Relaxed structures: Ag(001) on YF3(010) (β-YF3 structure)

The metal film is strained to fit the substrate, and the learned potential PET-MAD placed it. DFT then relaxed the substrate's upper half and the film's two nearest planes, with the rest of the film rigid.

The substrate's slab alone (72 F and 24 Y atoms), relaxed in r2SCAN+rVV10:
96
Lattice="0 6.3644 0 -13.0405 0 0 0 0 32.5337" pbc="T T F"
F -9.301 1.011 5.5
F -4.954 1.011 5.5
F -0.607 1.011 5.5
F -10.264 4.194 5.5
F -5.917 4.194 5.5
F -1.57 4.194 5.5
F -11.323 0.136 6.714
F -6.976 0.136 6.714
F -2.629 0.136 6.714
F -12.589 3.318 6.714
F -8.242 3.318 6.714
F -3.895 3.318 6.714
Y -10.521 2.38 6.757
Y -6.174 2.38 6.757
Y -1.827 2.38 6.757
Y -9.043 5.563 6.757
Y -4.697 5.563 6.757
Y -0.35 5.563 6.757
F -9.253 1.054 8.074
F -4.906 1.054 8.074
F -0.559 1.054 8.074
F -10.311 4.236 8.074
F -5.964 4.236 8.074
F -1.617 4.236 8.074
F -11.397 2.139 8.891
F -7.05 2.139 8.891
F -2.703 2.139 8.891
F -12.514 5.321 8.892
F -8.167 5.321 8.892
F -3.82 5.321 8.892
Y -12.759 0.831 10.19
Y -8.412 0.831 10.19
Y -4.065 0.831 10.19
F -9.072 3.042 10.198
F -4.725 3.042 10.198
F -0.378 3.042 10.198
Y -11.15 4.013 10.191
Y -6.803 4.013 10.191
Y -2.457 4.013 10.191
F -10.491 6.225 10.197
F -6.144 6.225 10.197
F -1.797 6.225 10.197
F -11.381 2.126 11.468
F -7.034 2.126 11.468
F -2.687 2.126 11.468
F -12.527 5.308 11.468
F -8.18 5.308 11.468
F -3.833 5.308 11.468
F -9.207 1.056 12.332
F -4.861 1.056 12.332
F -0.514 1.056 12.332
F -10.353 4.239 12.332
F -6.007 4.239 12.332
F -1.66 4.239 12.332
F -11.245 0.137 13.6
F -6.898 0.137 13.6
F -2.551 0.137 13.6
Y -10.586 2.349 13.607
Y -6.239 2.349 13.607
Y -1.892 2.349 13.607
F -12.664 3.32 13.6
F -8.317 3.32 13.6
F -3.971 3.32 13.6
Y -8.977 5.531 13.607
Y -4.63 5.531 13.607
Y -0.283 5.531 13.607
F -9.223 1.04 14.906
F -4.876 1.04 14.906
F -0.53 1.04 14.906
F -10.34 4.222 14.906
F -5.994 4.222 14.906
F -1.647 4.222 14.906
F -11.426 2.123 15.72
F -7.08 2.123 15.72
F -2.733 2.123 15.72
F -12.485 5.306 15.72
F -8.138 5.306 15.72
F -3.791 5.306 15.72
Y -12.694 0.795 17.037
Y -8.347 0.795 17.037
Y -4 0.795 17.037
Y -11.218 3.978 17.036
Y -6.871 3.978 17.036
Y -2.524 3.978 17.036
F -9.149 3.04 17.08
F -4.803 3.04 17.08
F -0.456 3.04 17.08
F -10.415 6.222 17.08
F -6.068 6.222 17.08
F -1.721 6.222 17.08
F -11.474 2.165 18.293
F -7.128 2.165 18.293
F -2.781 2.165 18.293
F -12.437 5.347 18.293
F -8.09 5.347 18.293
F -3.743 5.347 18.293

The strained film alone (40 Ag atoms), relaxed in r2SCAN+rVV10:
40
Lattice="0 6.3644 0 -13.0405 0 0 0 0 32.5337" pbc="T T F"
Ag -8.936 0.275 20.447
Ag -2.416 0.275 20.447
Ag -12.848 1.548 20.447
Ag -6.328 1.548 20.447
Ag -10.24 2.821 20.447
Ag -3.72 2.821 20.447
Ag -7.632 4.094 20.447
Ag -1.112 4.094 20.447
Ag -11.544 5.367 20.447
Ag -5.024 5.367 20.447
Ag -10.892 0.912 22.456
Ag -4.371 0.912 22.456
Ag -8.283 2.185 22.456
Ag -1.763 2.185 22.456
Ag -12.196 3.458 22.456
Ag -5.675 3.458 22.456
Ag -9.588 4.73 22.456
Ag -3.067 4.73 22.456
Ag -6.979 6.003 22.456
Ag -0.459 6.003 22.456
Ag -8.934 0.278 24.487
Ag -2.413 0.278 24.487
Ag -12.846 1.55 24.487
Ag -6.326 1.55 24.487
Ag -10.238 2.823 24.487
Ag -3.718 2.823 24.487
Ag -7.63 4.096 24.487
Ag -1.109 4.096 24.487
Ag -11.542 5.369 24.487
Ag -5.022 5.369 24.487
Ag -10.89 0.914 26.524
Ag -4.37 0.914 26.524
Ag -8.282 2.187 26.524
Ag -1.761 2.187 26.524
Ag -12.194 3.46 26.524
Ag -5.674 3.46 26.524
Ag -9.586 4.733 26.524
Ag -3.065 4.733 26.524
Ag -6.978 6.006 26.524
Ag -0.457 6.006 26.524
